Relaxed structures: Fm-3m NaBr(110) on Pnma SnSe(100)

3 cells of NaBr(110) on 4 of SnSe(100), with [1-10] along [010]; the film is strained by +4.3% and −1.3% in the plane and −0.2% along its normal. The learned potential PET-MAD placed the film on the substrate, for up to three pairs of terminations. DFT then relaxed up to 6 Å on each side of the interface, with the rest of the substrate held and the rest of the film rigid, and the same atoms of each slab alone.

The interface (27 Br, 27 Na, 32 Se and 32 Sn atoms), relaxed in r2SCAN+rVV10:
118
Lattice="4.1122 0 0 0 18.4323 0 0 0 53.76" pbc="T T F"
Sn 3.068 4.126 6.932
Sn 3.068 8.734 6.932
Sn 3.068 13.342 6.932
Sn 3.068 17.95 6.932
Se 1.012 2.27 7.237
Se 1.012 6.878 7.237
Se 1.012 11.486 7.237
Se 1.012 16.095 7.237
Se 3.067 4.575 9.634
Se 3.067 9.184 9.634
Se 3.067 13.792 9.634
Se 3.067 18.4 9.634
Sn 1.01 1.81 9.936
Sn 1.01 6.418 9.936
Sn 1.01 11.026 9.936
Sn 1.01 15.634 9.936
Sn 3.084 2.869 12.696
Sn 3.084 7.477 12.696
Sn 3.084 12.085 12.696
Sn 3.084 16.693 12.696
Se 1.028 0.089 13.031
Se 1.028 4.697 13.031
Se 1.028 9.305 13.031
Se 1.028 13.913 13.031
Se 3.084 2.393 15.421
Se 3.084 7.001 15.421
Se 3.084 11.609 15.421
Se 3.084 16.217 15.421
Sn 1.028 0.565 15.756
Sn 1.028 5.173 15.756
Sn 1.028 9.781 15.756
Sn 1.028 14.389 15.756
Sn 3.084 4.043 18.439
Sn 3.084 8.651 18.439
Sn 3.084 13.259 18.439
Sn 3.084 17.868 18.439
Se 1.028 2.216 18.774
Se 1.028 6.824 18.774
Se 1.028 11.432 18.774
Se 1.028 16.04 18.774
Se 3.084 4.519 21.164
Se 3.084 9.128 21.164
Se 3.084 13.736 21.164
Se 3.084 18.344 21.164
Sn 1.028 1.739 21.499
Sn 1.028 6.347 21.499
Sn 1.028 10.956 21.499
Sn 1.028 15.563 21.499
Sn 3.094 2.845 24.097
Sn 3.094 16.595 24.112
Sn 3.097 7.443 24.406
Sn 3.098 12.03 24.401
Se 1.039 0.012 24.48
Se 1.039 4.662 24.515
Se 1.041 13.889 24.638
Se 1.041 9.285 24.663
Se 3.097 2.305 26.787
Se 3.097 16.289 26.802
Sn 1.043 0.483 27.12
Se 3.1 6.815 27.127
Se 3.103 11.611 27.122
Sn 1.045 4.883 27.257
Sn 1.041 14.502 27.301
Sn 1.048 9.703 27.409
Na 3.135 0.496 30.246
Br 3.128 3.619 30.222
Na 3.125 6.676 30.235
Na 3.129 12.719 30.185
Br 3.135 15.771 30.249
Br 3.126 9.674 30.283
Br 1.079 0.474 32.216
Na 1.073 3.584 32.207
Br 1.071 6.644 32.235
Br 1.074 12.731 32.21
Na 1.078 15.802 32.224
Na 1.072 9.69 32.281
Na 3.135 0.477 34.332
Br 3.132 3.545 34.337
Na 3.13 6.612 34.337
Na 3.131 12.769 34.326
Br 3.134 15.835 34.343
Br 3.131 9.692 34.363
Br 1.077 0.475 36.412
Na 1.077 3.547 36.412
Br 1.077 6.619 36.412
Na 1.077 9.691 36.412
Br 1.077 12.763 36.412
Na 1.077 15.835 36.412
Na 3.133 0.475 38.49
Br 3.133 3.547 38.49
Na 3.133 6.619 38.49
Br 3.133 9.691 38.49
Na 3.133 12.763 38.49
Br 3.133 15.835 38.49
Br 1.077 0.475 40.567
Na 1.077 3.547 40.567
Br 1.077 6.619 40.567
Na 1.077 9.691 40.567
Br 1.077 12.763 40.567
Na 1.077 15.835 40.567
Na 3.131 0.474 42.614
Na 3.131 6.618 42.614
Na 3.131 12.762 42.614
Br 3.133 3.545 42.661
Br 3.133 9.69 42.661
Br 3.133 15.834 42.661
Br 1.076 0.472 44.7
Br 1.076 6.616 44.7
Br 1.076 12.76 44.7
Na 1.083 3.548 44.816
Na 1.083 9.693 44.816
Na 1.083 15.837 44.816
Na 3.129 0.477 46.626
Na 3.129 6.621 46.626
Na 3.129 12.765 46.626
Br 3.139 3.543 46.83
Br 3.139 9.687 46.83
Br 3.139 15.831 46.83

The strained slab of Fm-3m NaBr(110) alone (27 Br and 27 Na atoms), relaxed in r2SCAN+rVV10:
54
Lattice="4.1122 0 0 0 18.4323 0 0 0 30.24" pbc="T T F"
Br 3.141 3.545 6.78
Br 3.141 9.689 6.78
Br 3.141 15.833 6.78
Na 3.134 0.476 6.982
Na 3.134 6.62 6.982
Na 3.134 12.764 6.982
Na 1.084 3.546 8.793
Na 1.084 9.69 8.793
Na 1.084 15.834 8.793
Br 1.079 0.475 8.909
Br 1.079 6.619 8.909
Br 1.079 12.763 8.909
Na 3.137 0.475 10.992
Br 3.138 3.547 10.951
Na 3.137 6.619 10.992
Br 3.138 9.691 10.951
Na 3.137 12.763 10.992
Br 3.138 15.836 10.951
Br 1.082 0.477 13.042
Na 1.082 3.549 13.042
Br 1.082 6.621 13.042
Na 1.082 9.693 13.042
Br 1.082 12.765 13.042
Na 1.082 15.837 13.042
Na 3.138 0.477 15.119
Br 3.138 3.549 15.119
Na 3.138 6.621 15.119
Br 3.138 9.693 15.119
Na 3.138 12.765 15.119
Br 3.138 15.837 15.119
Br 1.082 0.477 17.197
Na 1.082 3.549 17.197
Br 1.082 6.621 17.197
Na 1.082 9.693 17.197
Br 1.082 12.765 17.197
Na 1.082 15.837 17.197
Na 3.136 0.476 19.244
Na 3.136 6.62 19.244
Na 3.136 12.764 19.244
Br 3.138 3.547 19.29
Br 3.138 9.691 19.29
Br 3.138 15.836 19.29
Br 1.081 0.474 21.33
Br 1.081 6.618 21.33
Br 1.081 12.762 21.33
Na 1.088 3.55 21.446
Na 1.088 9.694 21.446
Na 1.088 15.838 21.446
Na 3.134 0.479 23.256
Na 3.134 6.623 23.256
Na 3.134 12.767 23.256
Br 3.144 3.545 23.46
Br 3.144 9.689 23.46
Br 3.144 15.833 23.46
